Relaxed structures from a DFT study of P on B's site in Al7BN8 (Cm)

They can include metastable forms and reference structures, such as a clean host or a free molecule. Learned potentials proposed many of the starting structures, and made any amorphous part.

A periodic cell (Al105B14N120P), relaxed in r2SCAN:
240
Lattice="9.7746 -9.1373 5.2844 -9.7746 -9.1373 -5.2844 4.8652 -9.1373 -10.5552" pbc="T T T"
N -1.476 -20.712 -13.66
Al -0.009 -22.836 -13.153
Al -4.899 -16.663 -13.16
N -1.865 -16.726 -13.078
Al 0.06 -13.688 -13.141
N 0.893 -21.378 -12.274
N 0.554 -18.349 -12.326
P -2.439 -18.226 -12.286
N -4.256 -15.201 -12.271
N 0.797 -15.232 -12.292
Al -2.424 -15.114 -12.236
N 2.988 -21.334 -10.663
N 2.969 -15.224 -10.681
N -1.914 -12.178 -10.682
Al 0.127 -21.331 -10.56
Al 0.013 -18.283 -10.559
N 3.09 -18.282 -10.556
N -1.927 -18.197 -10.578
Al -4.925 -15.208 -10.554
Al -0.015 -12.18 -10.557
N 3.121 -24.373 -10.543
N -1.77 -15.204 -10.525
Al 0.112 -15.219 -10.533
N 3.134 -12.18 -10.536
Al 2.474 -22.885 -9.654
Al 2.482 -19.779 -9.653
N 0.597 -16.777 -9.652
Al 2.484 -16.782 -9.656
N 5.486 -25.914 -9.624
N 5.489 -22.826 -9.634
N 0.591 -19.781 -9.647
N 5.478 -19.821 -9.639
N -4.302 -16.701 -9.621
N 5.468 -16.733 -9.639
Al -2.428 -16.64 -9.572
N -4.283 -13.723 -9.643
Al -2.406 -13.709 -9.631
N 0.607 -13.677 -9.636
Al 2.491 -13.669 -9.644
N 5.509 -13.721 -9.631
N 0.607 -10.688 -9.637
Al 2.484 -10.693 -9.649
N 5.523 -10.638 -9.625
Al 4.929 -22.832 -7.864
Al 0.059 -19.81 -7.865
Al 4.934 -19.788 -7.863
Al 9.83 -19.81 -7.855
Al 4.932 -16.783 -7.859
Al 0.069 -16.736 -7.861
Al 9.819 -16.749 -7.857
Al -4.835 -13.69 -7.863
Al 0.067 -13.714 -7.856
Al 4.963 -13.712 -7.857
N -6.739 -10.775 -7.855
Al -4.823 -10.68 -7.865
Al 0.063 -10.653 -7.86
Al 4.944 -10.691 -7.869
N 3.015 -22.97 -7.81
N 7.916 -22.681 -7.802
N 7.909 -19.938 -7.799
N 3.017 -19.675 -7.812
N 3.015 -16.885 -7.811
N 7.905 -16.712 -7.801
N -1.85 -16.609 -7.776
N -1.85 -13.825 -7.798
N 3.041 -13.579 -7.797
N 3.043 -10.778 -7.801
N -1.851 -10.54 -7.8
N 2.996 -7.478 -7.815
N 7.868 -14.072 -7.739
B -7.322 -12.224 -7.065
N 0.64 -21.322 -7.006
Al 2.479 -21.319 -6.996
N 5.693 -21.315 -7.019
B 7.333 -21.3 -7.009
N 10.423 -21.321 -6.988
N 0.803 -18.275 -7.025
B 2.437 -18.272 -7.008
N 5.522 -18.291 -6.992
Al 7.363 -18.31 -6.975
N 10.585 -18.281 -7.011
N 5.665 -15.27 -7.008
B 7.325 -15.31 -7.011
N -4.071 -15.222 -7.013
B -2.438 -15.217 -6.977
N 0.657 -15.227 -6.997
Al 2.5 -15.232 -6.982
N 10.408 -15.23 -7.004
Al 7.407 -12.383 -7.041
N -4.241 -12.189 -6.995
Al -2.404 -12.183 -6.975
N 0.83 -12.183 -7.019
B 2.453 -12.189 -6.998
N 5.565 -12.178 -6.998
N -4.065 -9.135 -7.032
B -2.43 -9.135 -7.007
N 0.656 -9.138 -7.006
Al 2.488 -9.134 -6.988
N 5.577 -9.048 -6.968
N -6.818 -12.237 -5.611
N 2.966 -18.273 -5.417
N 12.752 -18.281 -5.392
N 7.847 -15.267 -5.367
N -1.907 -15.224 -5.396
N 2.984 -12.18 -5.402
N -1.88 -9.12 -5.422
N 2.955 -6.096 -5.417
N 3.121 -21.323 -5.277
Al 4.998 -21.316 -5.261
Al 0.117 -18.271 -5.264
Al 4.866 -18.283 -5.277
N 8.008 -18.292 -5.25
Al 9.883 -18.283 -5.258
Al -0.007 -15.228 -5.277
N 3.131 -15.236 -5.253
Al 5.008 -15.243 -5.256
Al 9.744 -15.241 -5.289
Al -4.929 -12.172 -5.254
N -1.725 -12.203 -5.268
Al 0.138 -12.195 -5.263
Al 4.883 -12.182 -5.287
N 8.013 -12.179 -5.293
Al -4.732 -9.15 -5.271
Al 0.004 -9.132 -5.289
Al 0.104 -6.091 -5.268
N -6.625 -9.172 -5.234
N 3.09 -9.13 -5.245
Al 4.936 -9.108 -5.188
Al -7.23 -10.777 -4.473
N 0.601 -19.821 -4.376
Al 2.483 -19.826 -4.39
N 5.492 -19.778 -4.36
Al 7.369 -19.772 -4.357
Al -2.397 -16.781 -4.368
N 5.484 -16.79 -4.354
Al 7.366 -16.804 -4.357
N 0.609 -16.729 -4.359
Al 2.49 -16.726 -4.365
N 10.371 -16.736 -4.364
Al 12.241 -16.726 -4.382
N -4.281 -13.686 -4.365
Al -2.402 -13.67 -4.362
N 0.63 -13.736 -4.362
Al 2.503 -13.743 -4.369
N 5.495 -13.679 -4.368
Al 7.38 -13.689 -4.378
N 10.365 -13.74 -4.361
N -4.156 -10.671 -4.444
Al -2.326 -10.689 -4.404
N 5.489 -10.671 -4.366
Al 7.363 -10.721 -4.352
N 0.604 -10.637 -4.363
Al 2.477 -10.636 -4.363
Al -7.279 -7.647 -4.412
N -4.277 -7.586 -4.374
Al -2.389 -7.587 -4.383
N 0.589 -7.632 -4.356
Al 2.462 -7.634 -4.355
N 0.588 -4.544 -4.378
Al 2.468 -4.541 -4.397
Al -4.737 -10.822 -2.696
Al 0.074 -16.773 -2.579
Al 9.834 -16.768 -2.587
Al 4.954 -16.747 -2.58
Al 0.086 -13.703 -2.587
Al 4.958 -13.72 -2.588
Al 9.829 -13.695 -2.586
Al 0.072 -10.677 -2.58
Al 4.949 -10.648 -2.576
Al -4.768 -7.622 -2.598
Al 0.05 -7.609 -2.576
Al 4.934 -7.612 -2.553
Al 0.056 -4.587 -2.596
N 3.024 -4.48 -2.588
N -1.842 -16.886 -2.525
N 7.92 -16.883 -2.521
N 3.037 -16.634 -2.513
N 3.043 -13.836 -2.524
N -1.816 -13.601 -2.526
N 7.913 -13.577 -2.527
N -1.834 -10.793 -2.534
N 7.915 -10.782 -2.525
N 3.037 -10.54 -2.527
N 3.024 -7.74 -2.517
N -1.878 -7.505 -2.525
N -1.861 -4.704 -2.53
N 0.794 -3.055 -1.776
N 0.667 -18.283 -1.711
Al 2.511 -18.296 -1.704
Al -2.394 -15.233 -1.717
N 0.831 -15.238 -1.739
B 2.456 -15.238 -1.726
N 5.541 -15.229 -1.724
Al 7.381 -15.233 -1.713
N 10.572 -15.229 -1.739
B 12.196 -15.227 -1.722
B -2.408 -12.231 -1.708
N 0.666 -12.189 -1.718
Al 2.503 -12.187 -1.708
N 5.701 -12.183 -1.743
B 7.329 -12.188 -1.719
Al -2.422 -9.173 -1.729
N 0.816 -9.14 -1.741
B 2.446 -9.132 -1.716
N 5.538 -9.134 -1.718
Al 7.378 -9.132 -1.7
B -2.433 -6.09 -1.72
N 0.643 -6.094 -1.722
Al 2.487 -6.084 -1.7
Al -2.374 -3.045 -1.707
N 2.986 -15.232 -0.124
N 7.853 -12.182 -0.125
N 2.977 -9.138 -0.129
Al 0.13 -15.228 0.011
Al 4.885 -15.226 -0.009
N 8.006 -15.226 0.017
Al 0.01 -12.188 0
N 3.136 -12.183 0.019
Al 5.012 -12.181 0.018
Al 9.752 -12.181 -0.005
Al 0.115 -9.139 0.011
Al 4.876 -9.134 0.002
N 8.015 -9.135 0.022
Al 0.014 -6.081 0.005
N 3.129 -6.085 0.026
Al 5.005 -6.088 0.028
Al 0.153 -3.052 0.006
Al 0.012 -0.011 0.005
Al 2.502 -13.672 0.908
N 5.492 -13.731 0.918
Al 7.374 -13.738 0.909
Al 2.495 -10.689 0.908
N 5.495 -10.635 0.919
Al 7.377 -10.625 0.912
Al 2.491 -7.582 0.915
N 5.499 -7.642 0.919
Al 2.551 -4.551 0.943
Al 9.846 -10.651 2.69
N 7.929 -10.536 2.752
B 7.348 -9.141 3.554

A periodic cell (Al105B14N120P, charge -2), relaxed in r2SCAN:
240
Lattice="9.7746 -9.1373 5.2844 -9.7746 -9.1373 -5.2844 4.8652 -9.1373 -10.5552" pbc="T T T"
N -1.459 -20.732 -13.643
Al -0.033 -22.801 -13.15
Al -4.93 -16.667 -13.2
N -1.835 -16.609 -13.226
Al 0.046 -13.7 -13.136
P -2.538 -18.274 -12.782
N 0.902 -21.369 -12.263
N 0.532 -18.331 -12.266
N -4.263 -15.217 -12.283
N 0.81 -15.229 -12.289
Al -2.422 -15.146 -12.24
N 3.012 -21.338 -10.668
N 2.991 -15.223 -10.686
N -1.92 -12.184 -10.684
N 3.105 -24.363 -10.558
Al -4.912 -15.218 -10.558
Al -0.022 -12.186 -10.563
N 3.119 -12.193 -10.551
Al 0.127 -21.326 -10.548
Al -0.042 -18.292 -10.452
N 3.115 -18.282 -10.546
N -1.775 -15.226 -10.517
Al 0.112 -15.235 -10.531
N -1.729 -18.267 -9.834
N 5.447 -25.901 -9.672
Al 2.472 -22.877 -9.658
Al 2.503 -19.786 -9.651
Al 2.502 -16.776 -9.653
Al 2.487 -13.679 -9.653
Al 2.475 -10.703 -9.666
N 5.449 -10.65 -9.669
N 5.489 -22.83 -9.641
N 0.658 -19.827 -9.628
N 5.487 -19.822 -9.639
N -4.295 -16.699 -9.626
N 0.657 -16.743 -9.637
N 5.478 -16.731 -9.638
N -4.287 -13.721 -9.638
Al -2.405 -13.723 -9.627
N 0.602 -13.677 -9.64
N 5.503 -13.718 -9.637
N 0.595 -10.688 -9.646
Al -2.405 -16.664 -9.497
Al 4.931 -22.844 -7.868
Al 0.031 -19.821 -7.881
Al 4.938 -19.791 -7.862
Al 9.824 -19.808 -7.862
Al 4.935 -16.786 -7.858
Al 0.037 -16.732 -7.881
Al 9.811 -16.737 -7.864
Al 0.055 -13.714 -7.859
Al 4.961 -13.71 -7.866
N -6.749 -10.772 -7.875
Al -4.834 -10.674 -7.862
Al 0.069 -10.654 -7.862
Al 4.889 -10.694 -7.906
N 3.015 -22.965 -7.817
N 7.903 -22.677 -7.793
N 7.907 -19.936 -7.804
N 3.03 -19.676 -7.806
N 3.026 -16.888 -7.804
N 7.901 -16.71 -7.805
N -1.856 -13.787 -7.79
Al -4.834 -13.674 -7.849
N 3.037 -13.586 -7.806
N 3 -10.803 -7.813
N -1.848 -10.536 -7.801
N 2.966 -7.457 -7.829
N -1.876 -16.494 -7.676
N 7.85 -14.065 -7.729
N 5.463 -9.071 -7.065
N 0.637 -21.328 -6.999
Al 2.473 -21.319 -7
N 5.689 -21.32 -7.021
B 7.331 -21.316 -7.013
N 10.414 -21.321 -6.999
N 0.79 -18.277 -7.035
B 2.431 -18.274 -7.017
N 5.527 -18.294 -6.99
Al 7.366 -18.31 -6.979
N 10.57 -18.274 -7.022
N 5.658 -15.271 -7.011
B 7.316 -15.301 -7.011
N -4.09 -15.203 -6.999
N 0.649 -15.225 -6.994
Al 2.489 -15.235 -6.99
N 10.394 -15.213 -7.016
Al 7.401 -12.367 -7.01
B -7.331 -12.196 -7.041
N -4.253 -12.168 -6.971
Al -2.413 -12.167 -6.962
N 0.819 -12.187 -7.018
B 2.441 -12.188 -7.011
N 5.554 -12.169 -7.016
N -4.052 -9.133 -7.038
B -2.423 -9.137 -7.016
N 0.666 -9.138 -7.007
Al 2.508 -9.134 -6.992
B -2.435 -15.211 -6.949
N -6.851 -12.176 -5.583
N 2.959 -18.274 -5.421
N 12.721 -18.277 -5.407
N 7.842 -15.275 -5.368
N 2.983 -12.182 -5.412
N -1.867 -9.123 -5.422
N 2.961 -6.095 -5.421
N 3.119 -21.324 -5.28
Al 4.996 -21.32 -5.261
Al 0.101 -18.271 -5.28
Al 4.86 -18.285 -5.279
N 8.001 -18.296 -5.252
Al 9.875 -18.283 -5.266
N -1.919 -15.19 -5.35
Al -0.022 -15.218 -5.28
N 3.125 -15.236 -5.263
Al 5 -15.246 -5.26
Al 9.738 -15.236 -5.296
N -1.729 -12.182 -5.255
Al 0.135 -12.187 -5.262
Al 4.887 -12.182 -5.296
N 8.012 -12.198 -5.263
N -6.598 -9.148 -5.322
Al -4.731 -9.139 -5.279
Al 0.015 -9.134 -5.289
N 3.126 -9.131 -5.253
Al 0.112 -6.097 -5.264
Al -4.972 -12.128 -5.224
Al 5.014 -9.121 -5.231
N 0.588 -19.82 -4.386
Al 2.47 -19.829 -4.401
N 5.489 -19.779 -4.359
Al 7.368 -19.779 -4.357
Al -2.405 -16.774 -4.382
N 5.481 -16.793 -4.358
Al 7.365 -16.808 -4.357
N 0.593 -16.728 -4.373
Al 2.475 -16.724 -4.381
N 10.357 -16.734 -4.374
Al 12.228 -16.716 -4.395
N -4.3 -13.659 -4.359
N 0.629 -13.729 -4.367
Al 2.502 -13.739 -4.383
N 5.49 -13.688 -4.371
Al 7.377 -13.704 -4.362
N 10.366 -13.748 -4.36
Al -2.335 -10.673 -4.39
N 5.485 -10.696 -4.363
N -4.162 -10.644 -4.413
N 0.619 -10.635 -4.361
Al 2.501 -10.629 -4.371
Al -7.307 -7.672 -4.444
N -4.256 -7.591 -4.369
Al -2.384 -7.599 -4.374
N 0.609 -7.637 -4.355
Al 2.491 -7.641 -4.361
N 0.598 -4.55 -4.377
Al 2.478 -4.543 -4.391
Al -2.422 -13.643 -4.349
Al 7.376 -10.747 -4.253
Al -7.277 -10.626 -4.347
Al -4.741 -10.794 -2.652
Al 0.06 -16.766 -2.594
Al 4.941 -16.752 -2.585
Al 9.84 -16.768 -2.589
Al 0.08 -13.693 -2.597
Al 4.955 -13.726 -2.588
Al 9.823 -13.7 -2.584
Al 0.074 -10.668 -2.579
Al 4.958 -10.654 -2.578
Al -4.792 -7.619 -2.59
Al 0.059 -7.611 -2.575
Al 4.948 -7.606 -2.561
Al 0.059 -4.591 -2.601
N 3.026 -4.47 -2.576
N -1.86 -16.879 -2.533
N 7.925 -16.891 -2.523
N 3.025 -16.628 -2.546
N 3.04 -13.826 -2.542
N -1.819 -13.585 -2.525
N 7.912 -13.62 -2.515
N -1.833 -10.775 -2.525
N 3.043 -10.536 -2.524
N 3.033 -7.737 -2.513
N -1.867 -7.511 -2.518
N -1.858 -4.712 -2.529
N 7.893 -10.913 -2.41
N 0.817 -15.228 -1.762
Al 7.403 -9.135 -1.763
N 0.783 -3.052 -1.791
N 0.651 -18.277 -1.732
Al 2.499 -18.294 -1.737
Al 7.378 -15.252 -1.704
Al -2.407 -15.218 -1.729
B 2.453 -15.229 -1.738
N 5.536 -15.242 -1.723
N 10.568 -15.23 -1.736
B 12.19 -15.227 -1.732
B -2.404 -12.223 -1.697
N 0.671 -12.184 -1.725
Al 2.51 -12.185 -1.713
N 5.683 -12.203 -1.728
B 7.338 -12.195 -1.683
Al -2.443 -9.161 -1.7
N 0.828 -9.139 -1.739
B 2.456 -9.131 -1.717
N 5.552 -9.134 -1.734
B -2.427 -6.091 -1.714
N 0.654 -6.095 -1.725
Al 2.498 -6.077 -1.698
Al -2.382 -3.051 -1.719
N 2.971 -15.231 -0.175
N 7.844 -12.215 -0.074
N 2.987 -9.133 -0.13
Al 0.116 -15.219 -0.012
Al 4.868 -15.248 -0.008
N 8.012 -15.241 0.025
Al 0.023 -12.189 -0.003
N 3.127 -12.19 0.021
Al 5.003 -12.193 0.021
Al 9.743 -12.191 -0.002
Al 0.127 -9.138 0.013
Al 4.89 -9.13 -0.014
N 7.999 -9.133 0.004
Al 0.024 -6.078 0.003
N 3.118 -6.061 0.037
Al 4.994 -6.065 0.034
Al 0.148 -3.057 -0.014
Al 7.361 -13.762 0.924
Al 2.501 -13.693 0.904
N 5.474 -13.747 0.922
Al 2.502 -10.688 0.905
N 5.486 -10.636 0.911
Al 7.371 -10.627 0.899
Al 2.498 -7.572 0.912
N 5.488 -7.631 0.912
Al 2.541 -4.506 0.947
Al 9.832 -10.649 2.68
N 7.914 -10.532 2.745
B 7.333 -9.136 3.548
Al 9.757 -9.147 5.269

A periodic cell (Al105B14N120P, charge -4), relaxed in r2SCAN:
240
Lattice="9.7746 -9.1373 5.2844 -9.7746 -9.1373 -5.2844 4.8652 -9.1373 -10.5552" pbc="T T T"
N -1.321 -15.738 -13.71
N -1.5 -20.628 -13.584
Al -4.866 -16.668 -13.174
Al -0.022 -22.788 -13.131
Al -0.094 -13.816 -13.143
P -2.725 -17.881 -12.577
N 0.887 -21.338 -12.257
N 0.517 -18.266 -12.269
Al -2.423 -15.283 -12.3
N -4.289 -15.165 -12.274
N 0.924 -15.197 -12.24
N 3.018 -21.325 -10.668
N 3.04 -15.202 -10.65
Al 4.858 -27.4 -10.555
N 3.1 -24.342 -10.56
Al -4.91 -15.209 -10.564
Al -0.037 -12.189 -10.575
N 3.122 -12.18 -10.552
N -1.93 -12.147 -10.631
Al 0.125 -21.314 -10.537
N 3.12 -18.265 -10.543
N -1.748 -15.22 -10.54
Al 0.132 -15.223 -10.536
Al -0.028 -18.269 -10.442
N 5.412 -25.877 -9.686
Al -2.399 -13.721 -9.654
N 0.59 -10.685 -9.654
Al 2.463 -10.697 -9.667
Al 2.478 -22.862 -9.649
N 5.487 -22.822 -9.63
N 0.676 -19.818 -9.633
Al 2.514 -19.773 -9.649
N 5.483 -19.804 -9.626
N -1.643 -18.286 -9.638
Al 2.518 -16.757 -9.647
N -4.298 -16.707 -9.635
Al -2.404 -16.673 -9.561
N 0.679 -16.724 -9.632
N 5.493 -16.725 -9.624
N -4.285 -13.715 -9.633
N 0.611 -13.665 -9.634
Al 2.491 -13.665 -9.644
N 5.515 -13.698 -9.618
N 5.478 -10.63 -9.637
Al 4.943 -22.805 -7.855
Al 0.012 -19.802 -7.893
Al 9.813 -19.833 -7.855
Al 0.012 -16.733 -7.895
Al 9.822 -16.733 -7.855
Al 0.049 -13.71 -7.863
Al 4.877 -10.72 -7.881
Al 0.078 -10.64 -7.865
N 3.014 -22.933 -7.814
N 7.905 -19.865 -7.795
Al 4.932 -19.759 -7.846
N 3.026 -19.648 -7.798
N 3.033 -16.878 -7.799
Al 4.938 -16.764 -7.845
N 7.908 -16.672 -7.787
N -1.861 -13.773 -7.799
Al -4.825 -13.669 -7.849
Al 4.954 -13.708 -7.848
N 3.034 -13.586 -7.804
N -6.747 -10.753 -7.843
N 2.978 -10.824 -7.819
Al -4.832 -10.657 -7.848
N -1.838 -10.517 -7.793
N 2.979 -7.423 -7.818
N 7.806 -22.54 -7.704
N -1.896 -16.463 -7.694
N 7.86 -14.022 -7.714
N 10.384 -21.367 -7.013
N 0.634 -21.309 -6.996
Al 2.474 -21.301 -6.991
N 5.645 -21.263 -6.995
B 7.302 -21.289 -7.003
N 0.784 -18.268 -7.038
B 2.435 -18.27 -7.017
N 5.525 -18.262 -6.973
Al 7.365 -18.274 -6.96
N 10.566 -18.28 -7.017
N 5.663 -15.254 -6.995
B 7.331 -15.282 -7.002
N -4.1 -15.196 -6.991
B -2.44 -15.203 -6.96
N 0.639 -15.225 -6.999
Al 2.479 -15.231 -6.991
N 10.398 -15.205 -7.007
Al 7.386 -12.324 -6.99
B -7.322 -12.178 -7.027
N -4.247 -12.162 -6.972
Al -2.405 -12.154 -6.971
N 0.807 -12.181 -7.019
B 2.431 -12.169 -7.019
N 5.54 -12.187 -6.988
N -4.047 -9.134 -7.03
B -2.405 -9.134 -7.003
N 0.699 -9.13 -7.015
Al 2.556 -9.118 -6.987
N 5.243 -9.141 -7.018
N -6.832 -12.172 -5.56
N 2.958 -18.267 -5.418
N 12.726 -18.274 -5.399
N 7.853 -15.258 -5.35
N 2.977 -12.172 -5.41
N -1.819 -9.142 -5.43
N 2.964 -6.086 -5.402
N 3.114 -21.305 -5.262
Al 0.094 -18.27 -5.285
Al 4.86 -18.266 -5.261
Al 9.877 -18.272 -5.257
N -1.925 -15.186 -5.345
Al -0.028 -15.217 -5.283
N 3.118 -15.228 -5.264
Al 9.748 -15.224 -5.281
N -1.738 -12.181 -5.255
Al 0.125 -12.182 -5.265
Al 4.879 -12.181 -5.27
N -6.6 -9.12 -5.254
Al -4.715 -9.131 -5.265
Al 0.053 -9.134 -5.294
Al 0.135 -6.076 -5.261
Al 4.993 -21.302 -5.244
N 8.002 -18.269 -5.233
Al 4.996 -15.234 -5.24
N 8.008 -12.184 -5.242
Al -4.948 -12.126 -5.23
N 3.07 -9.131 -5.208
Al 4.945 -9.131 -5.205
N 0.587 -19.81 -4.372
Al 2.471 -19.813 -4.377
Al -2.404 -16.778 -4.388
N 0.587 -16.728 -4.377
Al 2.47 -16.722 -4.381
N 10.372 -16.724 -4.366
Al 12.254 -16.698 -4.381
N 0.617 -13.723 -4.377
Al 2.492 -13.726 -4.385
N 10.368 -13.733 -4.352
N -4.159 -10.65 -4.404
Al -2.327 -10.665 -4.384
Al -7.257 -10.641 -4.366
N -4.112 -7.636 -4.417
Al -2.295 -7.605 -4.388
N 0.62 -4.534 -4.365
Al 2.492 -4.532 -4.383
N 5.483 -19.758 -4.342
Al 7.366 -19.757 -4.338
N 5.484 -16.775 -4.336
Al 7.366 -16.786 -4.332
N -4.305 -13.653 -4.347
N 5.49 -13.684 -4.341
Al 7.376 -13.696 -4.34
Al -2.423 -13.64 -4.346
N 5.482 -10.689 -4.341
N 0.612 -10.641 -4.348
Al 2.486 -10.639 -4.342
Al -7.303 -7.639 -4.27
N 0.61 -7.625 -4.348
Al 2.486 -7.622 -4.342
Al 7.369 -10.75 -4.221
Al -4.674 -7.51 -2.655
Al 0.053 -16.763 -2.593
Al 9.851 -16.758 -2.579
Al 4.937 -16.736 -2.552
N 3.023 -16.648 -2.568
N 3.031 -13.798 -2.569
Al 0.07 -13.677 -2.603
Al 9.82 -13.69 -2.572
Al -4.763 -10.736 -2.64
Al 0.071 -10.658 -2.567
Al 4.956 -10.663 -2.554
Al 0.078 -7.604 -2.563
Al 4.96 -7.602 -2.564
Al 0.082 -4.577 -2.59
N 3.038 -4.455 -2.563
N -1.866 -16.88 -2.536
N 7.932 -16.884 -2.501
Al 4.942 -13.739 -2.546
N -1.833 -13.567 -2.524
N 7.909 -13.637 -2.5
N -1.835 -10.756 -2.516
N 3.04 -10.534 -2.499
N 3.043 -7.726 -2.501
N -1.822 -7.516 -2.514
N -1.816 -4.696 -2.512
N 7.88 -10.946 -2.387
N 0.774 -15.216 -1.791
Al 7.419 -9.13 -1.808
N 0.797 -3.037 -1.769
N 0.652 -18.272 -1.722
Al 2.504 -18.259 -1.69
Al 7.35 -15.252 -1.664
Al -2.401 -15.213 -1.726
B 2.428 -15.214 -1.737
N 5.507 -15.242 -1.653
N 10.578 -15.217 -1.735
B 12.202 -15.228 -1.747
B -2.413 -12.208 -1.689
N 0.667 -12.175 -1.72
Al 2.509 -12.197 -1.686
N 5.672 -12.206 -1.699
Al -2.443 -9.134 -1.701
N 0.841 -9.132 -1.729
B 2.465 -9.135 -1.702
N 5.559 -9.131 -1.734
N 0.676 -6.084 -1.714
Al 2.517 -6.067 -1.69
B -2.395 -6.036 -1.676
Al -2.413 -3.063 -1.72
B 7.33 -12.202 -1.649
N 2.895 -15.224 -0.283
N 7.849 -12.22 -0.053
N 2.99 -9.132 -0.121
Al 0.128 -15.203 -0.019
N 8.049 -15.216 0.037
Al 0.039 -12.186 0.009
Al 9.745 -12.183 0.005
Al 0.131 -9.127 0.018
Al 4.895 -9.136 -0.011
N 7.994 -9.134 -0.014
Al 0.055 -6.065 0.018
Al 4.995 -6.062 0.043
Al 0.148 -3.036 0.003
Al 4.767 -15.296 0.127
N 3.113 -12.21 0.052
Al 4.988 -12.213 0.053
N 3.121 -6.054 0.051
N 5.475 -13.747 0.943
Al 2.505 -10.698 0.926
N 5.486 -10.636 0.917
Al 7.367 -10.627 0.899
Al 2.511 -7.571 0.925
N 5.487 -7.632 0.916
Al 2.525 -13.766 0.977
Al 7.343 -13.767 0.952
Al 2.55 -4.501 0.965
Al 9.828 -10.641 2.694
N 7.907 -10.531 2.753
B 7.326 -9.142 3.554
